Relaxed point defects in Cd3Mg2Se5 (Cmc21)

Each is one defect in a periodic cell, named by the atoms that it adds and removes. Nearby atoms may have rearranged, and its site needn't be the most stable one. Unless it was free, the lattice is the bulk crystal's, which may come from another functional.

One Cd vacancy (Cd17Mg12Se30), relaxed in r2SCAN+rVV10:
59
Lattice="0 7.3899 -6.9524 -10.675 -3.6949 6.9524 -10.675 11.0848 13.9047" pbc="T T T"
Se -2.057 6.21 -4.456
Se -8.529 4.95 -0.813
Se -6.561 8.491 -0.656
Cd -4.401 9.79 -0.076
Se -4.969 5.362 0.128
Cd -4.454 2.679 0.251
Se -5.993 5.902 2.272
Se -8.51 2.385 2.523
Se -8.46 9.88 2.477
Se -10.598 6.077 2.615
Se -4.162 2.324 2.837
Cd -6.26 8.586 3.14
Mg -8.431 4.826 3.163
Mg -12.681 4.861 3.535
Cd -10.501 8.557 3.51
Mg -8.507 12.264 3.461
Cd -10.654 1.216 3.562
Cd -6.416 1.235 3.732
Cd -3.993 4.808 3.694
Se -8.486 4.873 5.803
Se -6.475 8.567 5.857
Se -8.571 12.261 6.023
Se -12.852 4.819 6.093
Se -12.757 12.254 6.06
Se -10.739 16.067 6.082
Se -10.894 1.342 6.191
Se -10.64 8.62 6.159
Se -14.851 8.667 6.274
Mg -8.608 2.477 6.821
Cd -10.699 -1.244 6.861
Cd -10.631 6.059 6.862
Cd -6.457 6.137 6.932
Mg -8.497 9.833 6.877
Mg -12.72 9.87 7.018
Cd -10.671 13.589 7.006
Mg -13.037 2.493 7.175
Se -10.584 6.09 9.534
Se -8.514 9.93 9.452
Se -14.906 13.453 9.481
Se -14.728 6.161 9.56
Se -17.116 9.835 9.582
Se -12.769 9.948 9.591
Cd -14.982 16.033 9.607
Se -12.649 2.493 9.68
Se -10.656 13.498 9.65
Cd -14.913 8.649 10.446
Cd -10.612 8.601 10.38
Cd -17.115 12.344 10.444
Mg -12.672 4.923 10.455
Mg -12.796 12.366 10.479
Se -13.032 12.467 13.04
Se -14.938 8.67 13.133
Se -17.17 12.44 13.073
Cd -14.982 6.058 13.744
Mg -12.813 10.002 13.805
Mg -19.326 13.64 13.839
Cd -17.183 9.937 13.883
Se -17.228 9.867 16.548
Mg -19.253 8.566 17.532
